Relaxed point defects in ZnAl2GeN4 (I-42m)

Each is one defect in a periodic cell, named by the atoms that it adds and removes. Nearby atoms may have rearranged, and its site needn't be the most stable one. Unless it was free, the lattice is the bulk crystal's, which may come from another functional.

N in place of one Al atom (Al19Ge10N41Zn10, charge -1, atomic moments summing to 0.7 μB), loosely relaxed in r2SCAN:
80
Lattice="-4.4615 0 8.7258 -8.923 4.4615 0 -6.6923 -6.6923 -4.3629" pbc="T T T"
Zn -6.704 -6.65 -4.332
N -8.059 -5.662 -3.357
N -9.989 -3.404 -3.223
N -5.883 -4.975 -2.54
Al -13.34 -2.209 -2.261
Al -11.151 -4.451 -2.182
Al -8.923 -2.248 -2.155
Al -11.133 0.013 -2.178
N -12.207 -3.259 -1.155
N -14.436 -1.026 -1.21
N -10.138 -5.642 -1.13
N -7.843 -3.19 -1.064
N -10.123 -1.157 -1.137
N -5.662 -1.176 -1.126
N -12.165 1.187 -1.116
N -7.743 1.185 -1.145
Ge -15.635 -2.118 -0.081
Zn -13.391 -4.437 -0.006
Zn -8.924 -4.42 -0.048
Ge -11.155 -2.217 0
Ge -6.762 -2.236 -0.005
Zn -8.924 -0.006 0.017
Zn -4.462 0.014 -0.008
Ge -11.137 2.248 0.03
Ge -6.687 2.233 -0.01
Zn -13.357 0.082 0.061
N -14.58 -3.193 1.074
N -16.67 -1.152 1.127
N -7.726 3.277 1.142
N -10.146 -3.271 1.169
N -5.671 -3.252 1.164
N -12.202 -1.164 1.153
N -7.758 -1.155 1.203
N -3.322 -1.212 1.155
N -10.099 1.187 1.184
N -5.649 1.19 1.152
Al -11.176 -4.459 2.195
Al -17.849 -2.216 2.156
Al -13.382 -2.216 2.173
Al -8.946 -2.232 2.189
Al -4.492 -2.229 2.196
Al -15.621 0.016 2.173
Al -11.152 -0.009 2.212
Al -6.703 0.012 2.199
Al -2.278 0.014 2.162
Al -8.912 2.25 2.191
N -9.963 -5.506 3.2
N -16.81 -3.4 3.191
N -12.363 -3.417 3.227
N -7.885 -3.408 3.223
N -14.425 -1.03 3.198
N -5.529 -1.041 3.239
N -7.894 1.049 3.246
N -12.341 1.055 3.223
N -9.963 3.464 3.193
N -10.007 -1.101 3.283
Ge -8.877 -4.519 4.347
Zn -15.575 -2.25 4.326
Zn -11.155 2.261 4.344
Ge -13.419 -4.491 4.369
Zn -6.706 -2.231 4.378
Ge -13.377 -0.007 4.366
Ge -8.944 -0.018 4.382
Ge -4.482 0.013 4.375
Zn -11.188 -2.349 4.472
N -16.703 -1.059 5.469
N -12.337 -1.056 5.517
N -7.922 -1.089 5.536
N -5.54 1.049 5.522
N -14.419 1.052 5.504
N -9.996 1.061 5.491
N -12.342 3.422 5.505
N -9.915 -3.631 5.702
Al -13.385 2.237 6.546
Al -8.943 2.274 6.483
Al -8.938 -2.26 6.645
Al -11.158 -0.004 6.55
Al -6.724 -0.004 6.563
N -7.801 1.215 7.51
N -5.652 -1.198 7.566

N in place of one Al atom (Al19Ge10N41Zn10, charge -3, atomic moments summing to 0.7 μB), loosely relaxed in r2SCAN:
80
Lattice="-4.4615 0 8.7258 -8.923 4.4615 0 -6.6923 -6.6923 -4.3629" pbc="T T T"
Zn -6.7 -6.611 -4.306
N -7.994 -5.636 -3.283
N -9.983 -3.407 -3.248
Al -11.133 -4.453 -2.2
Al -13.37 -2.157 -2.241
Al -8.941 -2.233 -2.184
Al -11.172 0.026 -2.225
N -14.35 -0.574 -1.672
N -12.156 -3.271 -1.187
N -5.66 -1.176 -1.156
N -10.144 -1.13 -1.169
N -12.158 1.248 -1.182
N -7.761 1.178 -1.158
N -10.13 -5.65 -1.14
N -7.91 -3.158 -1.048
N -14.422 -1.674 -0.796
Zn -13.383 -4.399 -0.021
Zn -8.914 -4.444 -0.039
Ge -11.152 -2.211 -0.021
Ge -6.751 -2.248 -0.049
Zn -8.943 -0.007 0.004
Zn -4.475 -0.021 -0.002
Zn -13.38 0.112 -0.031
Ge -6.722 2.225 0.005
Ge -11.146 2.28 -0.017
Ge -15.757 -2.362 0.146
N -5.669 -3.269 1.122
N -12.207 -1.161 1.126
N -10.105 1.229 1.136
N -5.65 1.192 1.144
N -7.742 3.294 1.133
N -14.621 -3.377 1.234
N -10.134 -3.252 1.163
N -16.747 -1.202 1.194
N -3.318 -1.21 1.151
N -7.733 -1.135 1.165
Al -13.402 -2.246 2.141
Al -15.63 -0.003 2.132
Al -11.163 0.03 2.148
Al -11.157 -4.432 2.198
Al -17.909 -2.226 2.229
Al -8.923 -2.208 2.171
Al -4.506 -2.231 2.164
Al -6.704 0.026 2.185
Al -2.253 0.007 2.174
Al -8.927 2.28 2.193
N -7.843 -3.408 3.138
N -9.985 -5.484 3.227
N -16.839 -3.438 3.21
N -12.377 -3.417 3.199
N -14.435 -1.048 3.154
N -9.973 -0.979 3.163
N -5.522 -1.03 3.215
N -12.374 1.048 3.19
N -7.878 1.092 3.22
N -10.056 3.369 3.246
Zn -15.59 -2.251 4.3
Zn -11.181 -2.24 4.337
Zn -6.741 -2.221 4.337
Ge -13.415 -0.009 4.328
Ge -8.931 0.012 4.35
Ge -13.361 -4.5 4.399
Ge -8.925 -4.402 4.365
Ge -4.48 0.017 4.367
Zn -11.22 2.194 4.372
N -9.807 -3.156 5.267
N -16.704 -1.047 5.399
N -12.374 -1.038 5.477
N -7.844 -0.979 5.498
N -10.014 1.027 5.505
N -14.438 1.067 5.469
N -5.508 1.081 5.508
N -12.364 3.416 5.515
Al -8.939 -2.216 6.503
Al -11.186 -0.031 6.534
Al -13.409 2.231 6.536
Al -6.686 0.037 6.552
Al -8.962 2.162 6.591
N -5.629 -1.162 7.555
N -7.771 1.161 7.588

N in place of one Al atom (Al19Ge10N41Zn10, charge +3, atomic moments summing to 0.7 μB), loosely relaxed in r2SCAN:
80
Lattice="-4.4615 0 8.7258 -8.923 4.4615 0 -6.6923 -6.6923 -4.3629" pbc="T T T"
Zn -15.583 -2.226 -4.349
N -10.01 -3.415 -3.193
N -7.713 -5.361 -2.952
Al -13.452 -2.204 -2.26
Al -11.225 -4.45 -2.176
Al -8.942 -2.249 -2.238
Al -11.135 -0.006 -2.177
N -7.047 -4.727 -1.891
N -7.581 -3.597 -1.321
N -14.912 -0.953 -1.307
N -12.288 -3.22 -1.165
N -10.079 -1.228 -1.155
N -5.636 -1.216 -1.154
N -10.135 -5.626 -1.149
N -12.182 1.181 -1.143
N -7.744 1.181 -1.148
Ge -6.578 -2.28 0.014
Ge -11.184 -2.224 -0.025
Zn -13.372 0.044 -0.016
Zn -8.918 -0.011 -0.02
Zn -4.462 0.008 0.025
Ge -11.132 2.23 0.013
Ge -6.709 2.221 0
Zn -9.039 -4.538 0.091
Ge -15.734 -2.276 0.074
N -14.574 -3.253 1.128
N -10.123 -3.267 1.124
N -7.726 -1.259 1.063
N -12.237 -1.177 1.11
N -10.105 1.162 1.14
N -5.665 1.175 1.138
N -7.777 3.273 1.148
N -5.601 -3.32 1.164
N -16.701 -1.16 1.17
N -3.262 -1.176 1.153
Al -11.173 -4.45 2.182
Al -17.885 -2.245 2.216
Al -13.394 -2.21 2.183
Al -8.916 -2.237 2.157
Al -4.437 -2.238 2.213
Al -15.596 -0.007 2.208
Al -11.156 -0.007 2.176
Al -6.699 -0.032 2.152
Al -8.928 2.194 2.18
Al -2.288 -0.054 2.267
N -9.998 -5.49 3.236
N -16.807 -3.409 3.232
N -12.332 -3.391 3.233
N -7.85 -3.4 3.187
N -14.435 -1.056 3.244
N -9.953 -1.051 3.201
N -5.508 -1.053 3.202
N -12.324 1.03 3.237
N -7.873 1.021 3.194
N -9.979 3.395 3.23
Ge -8.883 -4.454 4.315
Zn -11.158 -2.192 4.346
Zn -6.713 2.22 4.337
Ge -13.387 -4.365 4.395
Zn -15.646 -2.218 4.368
Zn -6.68 -2.224 4.362
Ge -13.384 -0.003 4.386
Ge -8.908 0 4.361
Ge -4.498 -0.009 4.373
Zn -11.17 2.187 4.416
N -9.799 -3.188 5.318
N -12.327 -1.071 5.53
N -16.834 -1.02 5.528
N -7.829 -1.009 5.509
N -14.433 1.05 5.518
N -9.943 1.035 5.537
N -5.517 1.074 5.502
N -12.348 3.421 5.509
Al -8.837 -2.176 6.56
Al -11.152 -0.003 6.557
Al -6.667 0.028 6.562
Al -13.391 2.234 6.555
Al -8.918 2.231 6.578
N -5.634 -1.147 7.62
N -7.689 1.201 7.652

N in place of one Ge atom (Al20Ge9N41Zn10, charge -1), loosely relaxed in r2SCAN:
80
Lattice="-4.4615 0 8.7258 -8.923 4.4615 0 -6.6923 -6.6923 -4.3629" pbc="T T T"
N -7.877 -5.506 -3.273
N -9.98 -3.411 -3.221
N -12.392 -1.072 -3.151
Al -6.763 -4.481 -2.167
Al -11.181 -4.444 -2.182
Al -8.942 -2.214 -2.186
Al -11.179 -0.009 -2.157
Al -13.47 -2.261 -2.091
N -10.147 -5.627 -1.15
N -12.212 -3.274 -1.129
N -7.764 -3.248 -1.15
N -14.776 -1.268 -1.063
N -10.113 -1.171 -1.123
N -5.646 -1.186 -1.143
N -12.225 1.159 -1.098
N -7.751 1.183 -1.141
N -16.139 -1.718 -0.572
Zn -8.957 -4.439 -0.013
Ge -11.172 -2.226 0.018
Ge -6.701 -2.226 -0.001
Zn -13.453 -0.084 0.025
Zn -8.935 0.026 0.036
Zn -4.462 -0.007 0.026
Ge -11.158 2.232 0.039
Ge -6.701 2.247 -0.006
Zn -13.438 -4.413 0.079
N -16.571 -1.286 0.868
N -5.64 -3.278 1.135
N -5.664 1.191 1.145
N -7.75 3.288 1.149
N -14.499 -3.34 1.249
N -10.118 -3.279 1.151
N -12.194 -1.17 1.171
N -7.746 -1.187 1.156
N -3.264 -1.171 1.191
N -10.09 1.238 1.227
Al -17.766 -2.281 2.057
Al -15.582 -0.096 2.068
Al -11.151 -4.484 2.177
Al -13.402 -2.285 2.167
Al -8.92 -2.257 2.184
Al -4.459 -2.232 2.191
Al -11.143 0.003 2.21
Al -6.704 0.009 2.188
Al -2.212 0.073 2.203
Al -8.888 2.31 2.276
N -9.907 -5.552 3.145
N -7.865 -3.503 3.161
N -16.801 -3.421 3.206
N -12.288 -3.424 3.247
N -14.43 -1.052 3.217
N -9.956 -1.066 3.229
N -5.526 -1.059 3.211
N -7.871 1.046 3.234
N -12.316 1.07 3.24
N -9.882 3.617 3.301
Ge -13.396 -4.46 4.332
Zn -6.709 -2.274 4.328
Ge -8.925 -4.507 4.357
Zn -15.639 -2.229 4.362
Zn -11.145 -2.244 4.385
Ge -13.391 0.003 4.358
Ge -8.914 -0.005 4.375
Ge -4.477 -0.007 4.357
Zn -11.07 2.285 4.373
N -9.97 -3.457 5.528
N -7.875 -1.086 5.507
N -12.341 -1.039 5.512
N -14.456 1.031 5.514
N -9.965 1.037 5.515
N -5.501 1.011 5.523
N -12.34 3.384 5.48
Al -11.153 0.006 6.546
Al -13.394 2.219 6.536
Al -8.871 2.253 6.519
Al -8.929 -2.257 6.558
Al -6.702 -0.017 6.55
N -5.655 -1.212 7.583
N -7.752 1.134 7.607
Zn -4.449 -0.002 8.686

N in place of one Ge atom (Al20Ge9N41Zn10, charge -3), loosely relaxed in r2SCAN:
80
Lattice="-4.4615 0 8.7258 -8.923 4.4615 0 -6.6923 -6.6923 -4.3629" pbc="T T T"
Zn -6.689 -6.682 -4.34
N -7.912 -5.488 -3.274
N -9.984 -3.437 -3.227
Al -6.669 -4.463 -2.258
Al -11.156 -4.479 -2.173
Al -8.931 -2.266 -2.185
Al -13.395 -2.205 -2.237
Al -11.179 -0.014 -2.193
N -14.413 -1.016 -1.486
N -12.219 -3.291 -1.163
N -7.742 -3.305 -1.155
N -10.121 -1.214 -1.169
N -5.653 -1.209 -1.158
N -7.757 1.15 -1.154
N -12.196 1.194 -1.177
N -10.102 -5.652 -1.147
Zn -13.524 -0.151 -0.053
Zn -8.757 -4.642 0.022
Zn -13.553 -4.309 0.008
Ge -11.16 -2.263 -0.007
Ge -6.681 -2.274 -0.004
Zn -8.943 -0.034 -0.016
Zn -4.47 -0.016 -0.023
Ge -11.172 2.226 -0.019
Ge -6.724 2.182 0.022
N -15.197 -1.825 0.855
N -10.067 -3.322 1.112
N -12.187 -1.196 1.131
N -7.73 -1.195 1.131
N -3.315 -1.18 1.103
N -10.107 1.154 1.088
N -7.745 3.245 1.124
N -5.629 -3.285 1.152
N -5.643 1.151 1.154
N -14.72 -3.188 1.303
N -16.545 -1.333 1.326
Al -11.163 0.011 2.147
Al -11.164 -4.453 2.158
Al -17.843 -2.28 2.209
Al -8.91 -2.254 2.159
Al -4.447 -2.236 2.174
Al -13.471 -2.143 2.16
Al -15.526 -0.073 2.199
Al -6.701 -0.01 2.191
Al -2.189 -0.03 2.188
Al -8.976 2.277 2.199
N -10.054 3.347 3.112
N -9.978 -5.506 3.194
N -12.361 -3.389 3.167
N -7.845 -3.416 3.187
N -5.504 -1.05 3.219
N -9.963 -1.035 3.167
N -12.341 1.036 3.221
N -7.886 1.05 3.203
N -16.845 -3.476 3.259
N -14.387 -1.023 3.34
Ge -13.404 -4.451 4.312
Ge -8.91 -4.46 4.343
Zn -15.607 -2.261 4.323
Zn -11.177 -2.202 4.292
Ge -8.937 0.008 4.343
Zn -11.095 2.308 4.317
Zn -6.693 -2.242 4.353
Ge -13.359 0.025 4.414
Ge -4.464 0.016 4.367
N -9.98 -3.329 5.394
N -16.729 -1.06 5.416
N -12.332 -1.069 5.529
N -7.879 -1.042 5.491
N -10.004 1.013 5.506
N -14.431 1.064 5.538
N -5.553 1.086 5.476
N -12.366 3.411 5.525
Al -8.929 -2.253 6.517
Al -11.16 -0.027 6.546
Al -6.703 0.012 6.522
Al -8.995 2.227 6.542
Al -13.396 2.239 6.561
N -7.771 1.181 7.541
N -5.652 -1.16 7.575

N in place of one Ge atom (Al20Ge9N41Zn10, charge -2, atomic moments summing to 0.7 μB), loosely relaxed in r2SCAN:
80
Lattice="-4.4615 0 8.7258 -8.923 4.4615 0 -6.6923 -6.6923 -4.3629" pbc="T T T"
Zn -15.612 -2.228 -4.354
N -7.9 -5.497 -3.266
N -9.98 -3.434 -3.225
Al -11.156 -4.476 -2.176
Al -6.67 -4.494 -2.215
Al -8.923 -2.262 -2.187
Al -13.418 -2.211 -2.197
Al -11.171 -0.014 -2.191
N -14.478 -1.088 -1.328
N -12.217 -3.289 -1.156
N -7.735 -3.303 -1.153
N -10.113 -1.213 -1.17
N -5.653 -1.202 -1.165
N -12.194 1.193 -1.176
N -7.751 1.163 -1.157
N -10.1 -5.65 -1.146
Zn -13.447 -0.073 -0.065
Zn -8.789 -4.6 -0.002
Zn -13.518 -4.337 -0.008
Ge -11.151 -2.258 -0.01
Ge -6.68 -2.261 -0.008
Zn -8.936 -0.025 -0.02
Zn -4.472 -0.002 -0.032
Ge -11.166 2.231 -0.014
Ge -6.723 2.197 0.023
N -15.205 -1.823 0.878
N -10.063 -3.324 1.111
N -5.628 -3.28 1.146
N -12.183 -1.195 1.13
N -7.731 -1.192 1.131
N -3.317 -1.173 1.095
N -10.104 1.153 1.091
N -5.645 1.16 1.15
N -7.748 3.257 1.13
N -14.737 -3.153 1.25
N -16.532 -1.348 1.266
Al -11.158 -4.461 2.152
Al -17.848 -2.298 2.191
Al -13.419 -2.16 2.171
Al -8.91 -2.25 2.158
Al -4.447 -2.229 2.17
Al -15.536 -0.038 2.191
Al -11.156 0.01 2.151
Al -6.703 -0.003 2.187
Al -2.193 -0.037 2.188
Al -8.981 2.277 2.199
N -10.054 3.349 3.12
N -9.962 -5.514 3.177
N -12.355 -3.402 3.17
N -7.853 -3.427 3.187
N -9.965 -1.046 3.178
N -5.51 -1.049 3.213
N -12.348 1.03 3.211
N -7.888 1.056 3.21
N -16.837 -3.457 3.255
N -14.403 -1.037 3.306
Ge -13.398 -4.458 4.325
Ge -8.913 -4.469 4.341
Zn -11.165 -2.224 4.315
Ge -8.938 0.005 4.343
Zn -11.107 2.297 4.306
Zn -15.616 -2.252 4.351
Zn -6.692 -2.241 4.351
Ge -13.364 0.015 4.396
Ge -4.471 0.014 4.358
N -9.979 -3.378 5.431
N -16.766 -1.06 5.455
N -12.332 -1.069 5.518
N -7.883 -1.048 5.489
N -10.001 1.021 5.499
N -14.434 1.052 5.525
N -5.555 1.086 5.476
N -12.37 3.409 5.512
Al -8.93 -2.25 6.517
Al -11.162 -0.019 6.539
Al -6.707 0.011 6.52
Al -9.007 2.234 6.533
Al -13.399 2.235 6.552
N -7.769 1.204 7.528
N -5.656 -1.163 7.567

Zn in place of one N atom (Al20Ge10N39Zn11, charge +1), relaxed in r2SCAN:
80
Lattice="-4.4615 0 8.7258 -8.923 4.4615 0 -6.6923 -6.6923 -4.3629" pbc="T T T"
Zn -6.694 -6.679 -4.34
N -7.892 -5.501 -3.224
N -9.994 -3.432 -3.233
Al -6.769 -4.234 -2.462
Al -13.163 -2.322 -2.475
Al -11.147 -4.506 -2.188
Al -8.965 -2.228 -2.206
Al -11.134 0.017 -2.216
N -12.212 -3.28 -1.176
N -7.749 -3.282 -1.174
N -10.126 -1.181 -1.164
N -5.645 -1.199 -1.161
N -7.766 1.139 -1.166
N -12.147 1.238 -1.177
N -10.106 -5.653 -1.136
Zn -14.458 -1.075 -0.973
Zn -8.915 -4.494 0.013
Ge -11.15 -2.241 -0.025
Ge -6.697 -2.227 -0.027
Zn -8.941 -0.012 -0.003
Zn -4.473 -0.047 0.03
Ge -6.723 2.153 -0.011
Ge -11.097 2.286 0.002
Zn -13.083 0.3 0.249
Ge -15.72 -2.356 0.263
N -10.115 -3.277 1.13
N -5.652 -3.275 1.136
N -12.197 -1.2 1.139
N -7.737 -1.188 1.121
N -10.092 1.197 1.142
N -7.742 3.256 1.128
N -3.259 -1.188 1.165
N -5.655 1.155 1.15
N -14.587 -3.438 1.3
N -16.799 -1.204 1.29
Al -11.16 -4.459 2.178
Al -13.406 -2.269 2.171
Al -8.921 -2.224 2.15
Al -4.46 -2.2 2.212
Al -15.638 -0.021 2.17
Al -11.12 0.013 2.191
Al -6.705 -0.012 2.186
Al -2.21 0.001 2.222
Al -8.92 2.245 2.218
Al -17.933 -2.268 2.259
N -16.84 -3.467 3.241
N -12.348 -3.428 3.218
N -7.859 -3.382 3.173
N -14.421 -1.051 3.169
N -9.948 -1.028 3.183
N -5.512 -1.037 3.219
N -12.347 1.032 3.194
N -7.874 1.047 3.217
N -10.011 -5.492 3.258
N -9.995 3.383 3.27
Ge -13.424 -4.485 4.333
Ge -8.901 -4.422 4.304
Zn -15.569 -2.267 4.258
Zn -11.174 -2.167 4.268
Zn -6.692 -2.226 4.345
Ge -13.399 -0.01 4.336
Ge -8.914 0 4.36
Ge -4.464 0 4.375
Zn -11.182 2.197 4.383
Zn -6.718 2.232 4.373
N -9.926 -3.289 5.384
N -16.692 -1.008 5.373
N -12.362 -1.072 5.482
N -7.849 -1.032 5.495
N -10 0.999 5.509
N -14.426 1.051 5.479
N -5.506 1.058 5.505
N -12.357 3.395 5.514
Al -8.9 -2.196 6.517
Al -11.18 -0.04 6.525
Al -6.677 0.002 6.536
Al -13.391 2.213 6.53
Al -8.971 2.119 6.613
N -5.609 -1.163 7.57
N -7.757 1.104 7.615

Zn in place of one N atom (Al20Ge10N39Zn11, charge +3), relaxed in r2SCAN:
80
Lattice="-4.4615 0 8.7258 -8.923 4.4615 0 -6.6923 -6.6923 -4.3629" pbc="T T T"
N -7.941 -5.547 -3.277
N -9.979 -3.434 -3.218
N -12.403 -1.055 -3.147
Al -7.069 -4.232 -2.4
Al -13.143 -2.608 -2.397
Al -11.097 -4.551 -2.176
Al -8.996 -2.181 -2.186
Al -11.112 0.011 -2.172
Zn -13.793 -0.412 -1.646
N -7.764 1.144 -1.177
N -10.081 -5.691 -1.125
N -12.134 -3.372 -1.111
N -7.833 -3.221 -1.116
N -10.147 -1.175 -1.126
N -5.675 -1.187 -1.149
N -12.277 1.123 -1.132
Ge -6.687 2.151 -0.069
Zn -8.951 -4.479 0.025
Ge -11.136 -2.257 0.022
Ge -15.572 -2.195 -0.018
Ge -6.725 -2.2 0.008
Zn -8.931 -0.005 0.01
Zn -4.475 -0.017 -0.007
Ge -11.155 2.225 0.03
Zn -13.205 0.186 0.488
N -14.548 -3.264 1.122
N -16.643 -1.173 1.126
N -3.296 -1.198 1.149
N -5.645 1.173 1.141
N -7.756 3.208 1.082
N -10.107 -3.293 1.169
N -5.699 -3.228 1.202
N -12.156 -1.226 1.214
N -7.761 -1.181 1.16
N -10.115 1.167 1.159
Al -11.168 -4.481 2.177
Al -17.841 -2.253 2.152
Al -13.387 -2.254 2.203
Al -8.926 -2.24 2.191
Al -4.482 -2.177 2.238
Al -15.64 -0.001 2.203
Al -11.103 -0.009 2.242
Al -6.703 -0.002 2.19
Al -2.237 -0.028 2.182
Al -8.915 2.205 2.181
N -9.982 -5.544 3.205
N -16.798 -3.422 3.207
N -12.342 -3.439 3.235
N -7.895 -3.43 3.244
N -14.443 -1.048 3.221
N -5.535 -1.031 3.247
N -7.88 1.041 3.223
N -12.341 1.05 3.205
N -9.909 3.454 3.189
N -9.955 -1.077 3.257
Ge -13.459 -4.489 4.296
Ge -8.952 -4.493 4.306
Zn -15.576 -2.28 4.305
Zn -11.205 -2.192 4.317
Zn -6.705 -2.23 4.366
Ge -13.391 0.009 4.357
Ge -8.912 -0.002 4.374
Ge -4.469 -0.01 4.385
Zn -11.139 2.249 4.352
Zn -6.695 2.188 4.384
N -12.359 -1.062 5.499
N -7.884 -1.067 5.515
N -14.448 1.04 5.5
N -9.988 1.042 5.485
N -5.515 1.028 5.529
N -12.334 3.395 5.505
N -9.976 -3.496 5.587
Al -11.169 -0.01 6.516
Al -6.702 -0.022 6.539
Al -13.392 2.218 6.532
Al -8.942 2.227 6.495
Al -8.938 -2.173 6.558
N -7.788 1.16 7.534
N -5.677 -1.227 7.576
Zn -13.399 4.428 8.702

Zn in place of one N atom (Al20Ge10N39Zn11, charge +5), loosely relaxed in r2SCAN:
80
Lattice="-4.4615 0 8.7258 -8.923 4.4615 0 -6.6923 -6.6923 -4.3629" pbc="T T T"
N -7.921 -5.542 -3.265
N -9.985 -3.435 -3.217
Al -7.086 -4.166 -2.466
Al -13.071 -2.634 -2.481
Al -11.101 -4.556 -2.174
Al -8.998 -2.184 -2.186
Al -11.043 0.03 -2.177
Zn -13.572 -0.205 -1.739
N -7.776 1.139 -1.176
N -10.085 -5.688 -1.12
N -12.157 -3.354 -1.112
N -7.82 -3.236 -1.117
N -10.137 -1.177 -1.125
N -5.676 -1.176 -1.145
N -12.23 1.17 -1.149
Ge -6.706 2.131 -0.061
Zn -8.966 -4.475 0.01
Ge -11.128 -2.262 0.01
Ge -6.732 -2.192 -0.003
Zn -8.928 -0.01 0.016
Zn -4.482 -0.025 0.013
Ge -11.127 2.249 0.043
Zn -8.946 4.431 -0.018
Ge -15.814 -2.441 0.215
Zn -13.186 0.202 0.531
N -5.651 1.175 1.146
N -7.76 3.228 1.086
N -14.549 -3.323 1.164
N -10.107 -3.294 1.163
N -5.706 -3.24 1.175
N -16.696 -1.181 1.168
N -12.166 -1.239 1.191
N -7.758 -1.182 1.157
N -3.289 -1.194 1.153
N -10.106 1.168 1.158
Al -11.173 -4.473 2.171
Al -17.906 -2.27 2.209
Al -13.385 -2.258 2.209
Al -8.926 -2.238 2.179
Al -4.484 -2.168 2.234
Al -15.64 0 2.203
Al -11.093 -0.012 2.232
Al -6.707 -0.005 2.191
Al -2.249 -0.005 2.179
Al -8.897 2.196 2.172
N -10.005 -5.532 3.222
N -16.813 -3.43 3.225
N -12.344 -3.438 3.241
N -7.885 -3.419 3.234
N -14.449 -1.052 3.206
N -5.534 -1.03 3.24
N -12.351 1.035 3.176
N -7.881 1.043 3.221
N -9.92 3.443 3.181
N -9.955 -1.083 3.256
Ge -13.457 -4.491 4.304
Ge -8.948 -4.478 4.272
Zn -15.549 -2.297 4.279
Zn -11.217 -2.171 4.299
Ge -13.39 0 4.343
Zn -6.699 -2.22 4.358
Ge -8.912 0.004 4.366
Ge -4.473 -0.011 4.384
Zn -11.201 2.187 4.373
Zn -6.687 2.17 4.366
N -12.365 -1.068 5.493
N -7.867 -1.045 5.497
N -9.997 1.035 5.487
N -5.512 1.034 5.523
N -14.429 1.052 5.474
N -12.337 3.389 5.502
N -9.96 -3.475 5.584
N -16.852 -1.035 5.57
Al -11.184 -0.017 6.518
Al -6.687 -0.018 6.536
Al -13.394 2.219 6.531
Al -8.92 -2.106 6.557
Al -8.964 2.159 6.562
N -5.666 -1.22 7.575
N -7.775 1.135 7.565

Zn in place of one N atom (Al20Ge10N39Zn11, charge -1, atomic moments summing to 1.1 μB), loosely relaxed in r2SCAN:
80
Lattice="-4.4615 0 8.7258 -8.923 4.4615 0 -6.6923 -6.6923 -4.3629" pbc="T T T"
Zn -15.593 -2.207 -4.293
N -9.996 -3.424 -3.256
N -7.925 -5.485 -3.247
Al -6.78 -4.273 -2.358
Al -13.201 -2.324 -2.367
Al -11.111 -4.523 -2.198
Al -8.994 -2.203 -2.217
Al -11.178 0.013 -2.203
N -12.129 -3.348 -1.173
N -7.82 -3.207 -1.172
N -10.147 -1.165 -1.163
N -5.654 -1.202 -1.16
N -7.763 1.124 -1.179
N -12.128 1.271 -1.164
N -10.081 -5.67 -1.134
Zn -14.433 -1.053 -1.051
Zn -8.894 -4.484 0.008
Zn -13.395 -4.431 0.004
Ge -11.159 -2.239 -0.016
Ge -6.707 -2.238 -0.018
Zn -4.46 -0.055 0.01
Zn -8.948 -0.016 -0.003
Ge -6.71 2.139 -0.019
Ge -11.096 2.282 0.006
Ge -15.695 -2.314 0.161
Zn -13.162 0.236 0.199
N -10.103 -3.278 1.139
N -7.743 -1.175 1.134
N -5.633 1.138 1.141
N -10.081 1.2 1.146
N -7.715 3.212 1.112
N -5.662 -3.212 1.195
N -12.14 -1.196 1.192
N -3.254 -1.179 1.162
N -14.593 -3.415 1.271
N -16.789 -1.212 1.279
Al -13.408 -2.247 2.136
Al -11.153 -4.456 2.18
Al -8.922 -2.224 2.163
Al -4.454 -2.193 2.209
Al -15.637 -0.015 2.152
Al -11.119 0.022 2.193
Al -6.695 -0.011 2.189
Al -2.189 -0.004 2.215
Al -8.906 2.247 2.218
Al -17.919 -2.264 2.253
N -16.838 -3.479 3.224
N -12.357 -3.42 3.193
N -7.872 -3.394 3.189
N -14.425 -1.047 3.16
N -9.939 -1.016 3.195
N -5.503 -1.027 3.235
N -12.35 1.04 3.203
N -7.859 1.047 3.226
N -10.011 -5.499 3.255
N -10.028 3.335 3.26
Ge -13.425 -4.476 4.313
Ge -8.92 -4.438 4.336
Zn -15.589 -2.261 4.25
Zn -11.184 -2.176 4.262
Zn -6.696 -2.233 4.343
Ge -13.413 -0.004 4.327
Ge -8.903 -0.003 4.367
Ge -4.452 0.006 4.382
Zn -11.185 2.192 4.39
N -9.965 -3.289 5.384
N -16.695 -1.037 5.37
N -12.374 -1.063 5.467
N -7.849 -1.042 5.508
N -14.438 1.047 5.489
N -9.998 0.992 5.51
N -5.502 1.056 5.511
N -12.357 3.391 5.525
Al -8.918 -2.225 6.53
Al -11.182 -0.053 6.517
Al -6.669 -0.004 6.543
Al -13.396 2.211 6.54
Al -8.964 2.138 6.583
N -5.591 -1.151 7.587
N -7.763 1.112 7.588
